Relaxed structures from a DFT study of the gas-phase abstraction TiI4 + CH3 → TiI3 + CH3I

They can include metastable forms and fragments. Learned potentials proposed many of the starting structures.

A free molecule (3 I and 1 Ti atoms, doublet), relaxed in ωB97X-D3(BJ):
4
pbc="F F F"
Ti 0 0.001 0
I 0.808 1.109 2.117
I -2.371 0.353 -0.785
I 1.563 -1.464 -1.332

The products' complex (1 C, 3 H, 4 I and 1 Ti atoms, doublet), relaxed in ωB97X-D3(BJ):
9
pbc="F F F"
Ti 0.563 -1.297 -1.185
I 0.747 -0.297 1.314
I -1.91 -1.911 -1.297
I 2.235 -3.165 -0.587
I 1.417 0.658 -2.581
C -0.607 1.318 1.11
H -0.646 1.842 2.072
H -0.221 1.962 0.312
H -1.578 0.889 0.842

The reactants' complex (1 C, 3 H, 4 I and 1 Ti atoms, doublet), relaxed in ωB97X-D3(BJ):
9
pbc="F F F"
Ti -1.151 -0.197 -0.281
I -1.385 1.07 1.878
I -3.547 -0.61 -0.866
I -0.281 -2.55 -0.101
I -0.38 1.126 -2.275
C 1.576 0.272 0.384
H 1.591 -0.248 1.344
H 2.031 -0.225 -0.476
H 1.548 1.363 0.392
